Relaxed structures: P-3m1 Sc2C(0001) on I-42d AgAlSe2(101)

11 cells of Sc2C(0001) on 3 of AgAlSe2(101), with [1-100] along [010]; the film is strained by +3.9% and +1.9% in the plane and −0.3% along its normal. The learned potential PET-MAD placed the film on the substrate, for up to three pairs of terminations. DFT then relaxed up to 6 Å on each side of the interface, with the rest of the substrate held and the rest of the film rigid, and the same atoms of each slab alone.

The interface (24 Ag, 24 Al, 33 C, 66 Sc and 48 Se atoms), relaxed in r2SCAN+rVV10:
195
Lattice="5.9761 0 0 -2.9881 18.6136 0 0 0 48" pbc="T T F"
Se 3.868 2.917 6.716
Se 0.88 9.122 6.716
Se -2.108 15.326 6.716
Ag 5.735 1.438 7.312
Ag 2.747 7.642 7.312
Ag -0.241 13.847 7.312
Ag -0.334 4.197 8.089
Ag 2.654 10.402 8.089
Ag -0.334 16.606 8.089
Se 1.631 0.427 8.577
Se 4.619 6.631 8.577
Se 1.631 12.836 8.577
Al 3.069 2.38 8.86
Al 0.081 8.584 8.86
Al 3.069 14.789 8.86
Se 1.736 4.245 9.639
Se -1.252 10.45 9.639
Se 1.736 16.654 9.639
Al 2.989 6.187 10.284
Al 0.001 12.392 10.284
Al 2.989 18.596 10.284
Se 4.474 1.778 10.739
Se 1.486 7.982 10.739
Se -1.502 14.187 10.739
Ag 0 3.775 11.584
Ag 2.988 9.979 11.584
Ag 0 16.184 11.584
Se 4.264 5.686 12.239
Se 1.276 11.89 12.239
Se -1.712 18.095 12.239
Ag 2.988 1.392 12.894
Ag 0 7.597 12.894
Ag 2.988 13.801 12.894
Se 1.494 3.408 13.739
Se -1.494 9.613 13.739
Se 1.494 15.817 13.739
Al 2.988 5.214 14.203
Al 0 11.418 14.203
Al 2.988 17.623 14.203
Se 4.7 0.92 14.858
Se 1.712 7.125 14.858
Se -1.276 13.329 14.858
Al 0 2.831 15.512
Al 2.988 9.036 15.512
Al 0 15.24 15.512
Se 4.482 4.637 15.976
Se 1.494 10.842 15.976
Se -1.494 17.046 15.976
Ag 2.988 0.448 16.822
Ag 0 6.653 16.822
Ag 2.988 12.857 16.822
Se 1.276 2.359 17.477
Se 4.264 8.564 17.477
Se 1.276 14.768 17.477
Ag 2.988 4.27 18.131
Ag 0 10.475 18.131
Ag 2.988 16.679 18.131
Se 4.482 0.082 18.977
Se 1.494 6.286 18.977
Se -1.494 12.491 18.977
Al 0 1.887 19.441
Al 2.988 8.092 19.441
Al 0 14.296 19.441
Se 4.7 3.798 20.095
Se 1.712 10.003 20.095
Se -1.276 16.207 20.095
Al 0 5.709 20.75
Al 2.988 11.914 20.75
Al 0 18.118 20.75
Se 1.494 1.311 21.214
Se 4.482 7.515 21.214
Se 1.494 13.72 21.214
Ag -0.292 9.744 21.79
Ag 2.754 15.929 21.899
Ag 2.805 3.436 21.962
Se 1.35 5.45 22.692
Se -1.741 11.637 22.74
Se 1.282 17.855 22.798
Ag 0.313 13.317 23.542
Ag 3.355 7.071 23.582
Se 4.772 2.932 23.747
Se 1.483 8.965 23.65
Se -1.47 15.251 23.816
Ag 0.474 0.815 23.864
Al 2.867 10.688 24.434
Al 0.1 4.723 24.6
Al 0.054 16.905 24.634
Se 1.664 12.38 25.61
Se 4.83 6.543 25.671
Al 0.547 8.51 25.784
Al 3.66 14.086 25.758
Se 2.091 0.088 25.924
Al 4.942 2.072 25.961
Se 1.795 4.056 26.112
Se -1.478 10.124 26.072
Se 1.567 15.765 26.138
Sc 3.37 12.042 28.05
Sc 0.322 13.797 28.046
Sc 3.335 5.165 28.122
Sc 3.295 8.631 28.079
Sc 0.35 10.32 28.117
Sc 0.324 0.197 28.207
Sc 3.304 1.869 28.234
Sc 0.352 6.879 28.16
Sc 3.303 15.455 28.238
Sc 0.353 17.153 28.176
Sc 0.303 3.513 28.261
C 2.345 6.902 29.22
C -0.665 8.62 29.241
C 2.347 10.327 29.204
C -0.642 12.053 29.197
C 2.315 13.722 29.236
C -0.658 5.242 29.317
C -0.644 15.437 29.269
C 2.309 0.185 29.379
C 5.315 1.835 29.448
C 2.329 3.543 29.408
C 2.327 17.134 29.351
Sc 4.313 6.94 30.507
Sc 1.34 8.632 30.501
Sc -1.65 10.335 30.481
Sc 1.341 12.034 30.464
Sc -1.643 13.704 30.502
Sc 4.31 0.164 30.614
Sc 1.326 1.852 30.626
Sc 4.315 3.564 30.604
Sc 1.352 5.253 30.572
Sc 1.318 15.396 30.554
Sc -1.643 17.103 30.586
Sc 2.376 0.175 33.514
Sc 5.364 1.867 33.514
Sc 2.376 3.559 33.514
Sc -0.612 5.252 33.514
Sc 2.376 6.944 33.514
Sc -0.612 8.636 33.514
Sc 2.376 10.328 33.514
Sc -0.612 12.02 33.514
Sc 2.376 13.712 33.514
Sc -0.612 15.404 33.514
Sc 2.376 17.097 33.514
C 4.371 0.175 34.724
C 1.383 1.867 34.724
C 4.371 3.559 34.724
C 1.383 5.251 34.724
C 4.371 6.943 34.724
C 1.383 8.636 34.724
C -1.605 10.328 34.724
C 1.383 12.02 34.724
C -1.605 13.712 34.724
C 1.383 15.404 34.724
C -1.605 17.096 34.724
Sc 0.391 0.178 35.94
Sc 3.379 1.871 35.94
Sc 0.391 3.563 35.94
Sc 3.379 5.255 35.94
Sc 0.391 6.947 35.94
Sc 3.379 8.639 35.94
Sc 0.391 10.331 35.94
Sc 3.379 12.023 35.94
Sc 0.39 13.715 35.94
Sc 3.379 15.408 35.94
Sc 0.39 17.1 35.94
Sc 2.353 0.144 38.943
Sc 5.341 1.836 38.943
Sc 2.353 3.528 38.943
Sc -0.635 5.22 38.943
Sc 2.353 6.913 38.943
Sc -0.635 8.605 38.943
Sc 2.353 10.297 38.943
Sc -0.635 11.989 38.943
Sc 2.353 13.681 38.943
Sc -0.635 15.373 38.943
Sc 2.353 17.066 38.943
C 4.354 0.143 40.199
C 1.365 1.835 40.199
C 4.354 3.527 40.199
C 1.365 5.219 40.199
C 4.354 6.912 40.199
C 1.366 8.604 40.199
C -1.622 10.296 40.199
C 1.365 11.988 40.199
C -1.623 13.68 40.199
C 1.365 15.372 40.199
C -1.622 17.064 40.199
Sc 0.367 0.145 41.317
Sc 3.355 1.837 41.317
Sc 0.367 3.529 41.317
Sc 3.355 5.221 41.317
Sc 0.367 6.914 41.317
Sc 3.355 8.606 41.317
Sc 0.367 10.298 41.317
Sc 3.355 11.99 41.317
Sc 0.367 13.682 41.317
Sc 3.355 15.374 41.317
Sc 0.367 17.067 41.317

The strained slab of P-3m1 Sc2C(0001) alone (33 C and 66 Sc atoms), relaxed in r2SCAN+rVV10:
99
Lattice="5.9761 0 0 -2.9881 18.6136 0 0 0 26.88" pbc="T T F"
Sc 0.348 0.137 6.888
Sc 3.336 1.829 6.888
Sc 0.348 3.522 6.888
Sc 3.336 5.214 6.888
Sc 0.348 6.906 6.888
Sc 3.336 8.598 6.888
Sc 0.348 10.29 6.888
Sc 3.336 11.982 6.888
Sc 0.348 13.674 6.888
Sc 3.336 15.366 6.888
Sc 0.348 17.059 6.888
C 2.336 0.137 7.927
C 5.325 1.829 7.927
C 2.337 3.521 7.927
C -0.652 5.213 7.927
C 2.337 6.905 7.927
C -0.652 8.598 7.927
C 2.337 10.29 7.927
C -0.652 11.982 7.927
C 2.337 13.674 7.927
C -0.652 15.366 7.927
C 2.337 17.058 7.927
Sc 4.336 0.137 9.257
Sc 1.348 1.829 9.257
Sc 4.336 3.521 9.257
Sc 1.347 5.213 9.257
Sc 4.336 6.906 9.257
Sc 1.348 8.598 9.257
Sc -1.64 10.29 9.257
Sc 1.347 11.982 9.257
Sc -1.641 13.674 9.257
Sc 1.348 15.366 9.257
Sc -1.641 17.058 9.257
Sc 2.381 0.137 12.211
Sc 5.369 1.829 12.211
Sc 2.381 3.521 12.211
Sc -0.608 5.213 12.211
Sc 2.38 6.905 12.211
Sc -0.608 8.597 12.211
Sc 2.381 10.29 12.211
Sc -0.608 11.982 12.211
Sc 2.38 13.674 12.211
Sc -0.608 15.366 12.211
Sc 2.38 17.058 12.211
C 4.376 0.136 13.422
C 1.388 1.828 13.422
C 4.376 3.521 13.422
C 1.388 5.213 13.422
C 4.376 6.905 13.422
C 1.388 8.597 13.422
C -1.6 10.289 13.422
C 1.388 11.981 13.422
C -1.6 13.673 13.422
C 1.388 15.366 13.422
C -1.6 17.058 13.422
Sc 0.395 0.14 14.637
Sc 3.383 1.832 14.637
Sc 0.395 3.524 14.637
Sc 3.383 5.216 14.637
Sc 0.395 6.908 14.637
Sc 3.383 8.6 14.637
Sc 0.395 10.293 14.637
Sc 3.383 11.985 14.637
Sc 0.395 13.677 14.637
Sc 3.383 15.369 14.637
Sc 0.395 17.061 14.637
Sc 2.357 0.105 17.64
Sc 5.345 1.798 17.64
Sc 2.357 3.49 17.64
Sc -0.631 5.182 17.64
Sc 2.357 6.874 17.64
Sc -0.631 8.566 17.64
Sc 2.357 10.258 17.64
Sc -0.631 11.95 17.64
Sc 2.357 13.643 17.64
Sc -0.631 15.335 17.64
Sc 2.357 17.027 17.64
C 4.358 0.104 18.897
C 1.37 1.797 18.897
C 4.358 3.489 18.897
C 1.37 5.181 18.897
C 4.358 6.873 18.897
C 1.37 8.565 18.897
C -1.618 10.257 18.897
C 1.37 11.95 18.897
C -1.618 13.642 18.897
C 1.37 15.334 18.897
C -1.618 17.026 18.897
Sc 0.372 0.106 20.014
Sc 3.36 1.799 20.014
Sc 0.372 3.491 20.014
Sc 3.36 5.183 20.014
Sc 0.372 6.875 20.014
Sc 3.36 8.567 20.014
Sc 0.372 10.259 20.014
Sc 3.36 11.951 20.014
Sc 0.372 13.644 20.014
Sc 3.36 15.336 20.014
Sc 0.372 17.028 20.014

The interface (24 Ag, 24 Al, 33 C, 66 Sc and 48 Se atoms), relaxed in r2SCAN+rVV10:
195
Lattice="5.9761 0 0 -2.9881 18.6136 0 0 0 48" pbc="T T F"
Se 1.581 0.528 6.593
Se 4.569 6.733 6.593
Se 1.581 12.938 6.593
Se 1.657 4.367 7.416
Se -1.331 10.572 7.416
Se 1.657 16.776 7.416
Al 2.615 2.254 7.701
Al -0.373 8.458 7.701
Al 2.615 14.663 7.701
Al 3.016 6.144 8.253
Al 0.028 12.348 8.253
Al -2.96 18.553 8.253
Se 4.627 1.885 8.84
Se 1.639 8.09 8.84
Se -1.349 14.294 8.84
Ag 0.173 3.979 9.545
Ag 3.161 10.183 9.545
Ag 0.173 16.388 9.545
Se 4.255 5.691 10.272
Se 1.267 11.896 10.272
Se -1.721 18.1 10.272
Ag 3 1.404 10.859
Ag 0.012 7.609 10.859
Ag 3 13.813 10.859
Se 1.494 3.408 11.762
Se -1.494 9.613 11.762
Se 1.494 15.817 11.762
Al 2.988 5.214 12.226
Al 0 11.418 12.226
Al 2.988 17.623 12.226
Se 4.7 0.92 12.881
Se 1.712 7.125 12.881
Se -1.276 13.329 12.881
Al 0 2.831 13.536
Al 2.988 9.036 13.536
Al 0 15.24 13.536
Se 4.482 4.637 13.999
Se 1.494 10.842 13.999
Se -1.494 17.046 13.999
Ag 2.988 0.448 14.845
Ag 0 6.653 14.845
Ag 2.988 12.857 14.845
Se 1.276 2.359 15.5
Se 4.264 8.564 15.5
Se 1.276 14.768 15.5
Ag 2.988 4.27 16.154
Ag 0 10.475 16.154
Ag 2.988 16.679 16.154
Se 4.482 0.082 17
Se 1.494 6.286 17
Se -1.494 12.491 17
Al 0 1.887 17.464
Al 2.988 8.092 17.464
Al 0 14.296 17.464
Se 4.7 3.798 18.118
Se 1.712 10.003 18.118
Se -1.276 16.207 18.118
Al 0 5.709 18.773
Al 2.988 11.914 18.773
Al 0 18.118 18.773
Se 1.494 1.311 19.237
Se 4.482 7.515 19.237
Se 1.494 13.72 19.237
Ag 2.988 3.326 20.082
Ag 0 9.531 20.082
Ag 2.988 15.736 20.082
Se 1.276 5.237 20.737
Se -1.712 11.442 20.737
Se 1.276 17.646 20.737
Ag -0.073 0.993 21.339
Ag 2.908 7.207 21.297
Ag 0.093 13.288 21.474
Se 4.443 2.986 22.265
Se 1.519 9.171 22.299
Se -1.444 15.334 22.251
Al -0.055 4.841 22.69
Al 3.001 11.02 22.714
Al 0.06 17.14 22.729
Se 1.637 0.429 23.288
Se 4.562 6.713 23.286
Se 1.726 12.879 23.531
Al 2.825 2.393 23.926
Al -0.065 8.566 24.001
Al 3.084 14.788 24.086
Se -1.241 10.632 24.302
Se 1.452 4.292 24.491
Se 1.674 16.739 24.48
Ag 0.367 0.591 25.822
Ag 5.079 4.245 25.786
Ag 3.417 6.333 25.812
Ag 0.972 11.628 25.934
Ag -0.533 17.498 25.852
Se 3.825 1.797 26.033
Se 0.683 7.676 26.129
Ag 3.361 9.279 26.077
Se -1.726 14.381 26.166
Sc 2.581 4.191 28.038
Sc 2.415 0.741 28.128
Sc 5.46 2.417 28.128
Sc -0.533 5.962 28.102
Sc -0.515 9.284 28.128
Sc 2.474 17.715 28.124
Sc 2.479 7.613 28.189
Sc -0.513 12.609 28.219
Sc 2.475 14.237 28.223
Sc -0.611 15.976 28.203
Sc 2.42 10.896 28.253
C 1.495 2.491 29.223
C 1.487 5.839 29.242
C 1.446 15.981 29.207
C 4.454 0.751 29.304
C 4.468 4.159 29.279
C 4.491 7.563 29.375
C 1.452 9.257 29.426
C -1.511 10.961 29.351
C 1.458 12.631 29.426
C -1.543 14.297 29.434
C -1.569 17.661 29.377
Sc 0.473 0.785 30.545
Sc 3.457 2.476 30.506
Sc 0.492 4.169 30.465
Sc 3.468 5.841 30.53
Sc 0.458 17.694 30.54
Sc 0.479 7.535 30.569
Sc 3.487 9.229 30.612
Sc 0.451 10.927 30.638
Sc 3.456 12.609 30.633
Sc 0.456 14.327 30.599
Sc -2.563 16.007 30.589
Sc 4.481 0.786 33.536
Sc 1.493 2.478 33.536
Sc 4.481 4.17 33.536
Sc 1.493 5.863 33.536
Sc 4.481 7.555 33.536
Sc 1.493 9.247 33.536
Sc -1.495 10.939 33.536
Sc 1.493 12.631 33.536
Sc -1.495 14.323 33.536
Sc 1.493 16.015 33.536
Sc -1.495 17.708 33.536
C 0.5 0.786 34.746
C 3.488 2.478 34.746
C 0.5 4.17 34.746
C 3.488 5.862 34.746
C 0.5 7.554 34.746
C 3.488 9.246 34.746
C 0.5 10.939 34.746
C 3.488 12.631 34.746
C 0.5 14.323 34.746
C -2.488 16.015 34.746
C 0.5 17.707 34.746
Sc 2.495 0.789 35.962
Sc 5.484 2.481 35.962
Sc 2.495 4.174 35.962
Sc -0.493 5.866 35.962
Sc 2.495 7.558 35.962
Sc -0.493 9.25 35.962
Sc 2.495 10.942 35.962
Sc -0.493 12.634 35.962
Sc 2.495 14.326 35.962
Sc -0.493 16.019 35.962
Sc 2.495 17.711 35.962
Sc 4.458 0.755 38.965
Sc 1.47 2.447 38.965
Sc 4.458 4.139 38.965
Sc 1.47 5.831 38.965
Sc 4.458 7.524 38.965
Sc 1.47 9.216 38.965
Sc -1.518 10.908 38.965
Sc 1.47 12.6 38.965
Sc -1.518 14.292 38.965
Sc 1.47 15.984 38.965
Sc -1.518 17.676 38.965
C 0.482 0.754 40.221
C 3.47 2.446 40.221
C 0.482 4.138 40.221
C 3.47 5.83 40.221
C 0.482 7.523 40.221
C 3.47 9.215 40.221
C 0.482 10.907 40.221
C 3.47 12.599 40.221
C 0.482 14.291 40.221
C -2.506 15.983 40.221
C 0.482 17.675 40.221
Sc 2.472 0.756 41.339
Sc 5.46 2.448 41.339
Sc 2.472 4.14 41.339
Sc -0.516 5.832 41.339
Sc 2.472 7.525 41.339
Sc -0.516 9.217 41.339
Sc 2.472 10.909 41.339
Sc -0.516 12.601 41.339
Sc 2.472 14.293 41.339
Sc -0.516 15.985 41.339
Sc 2.472 17.677 41.339
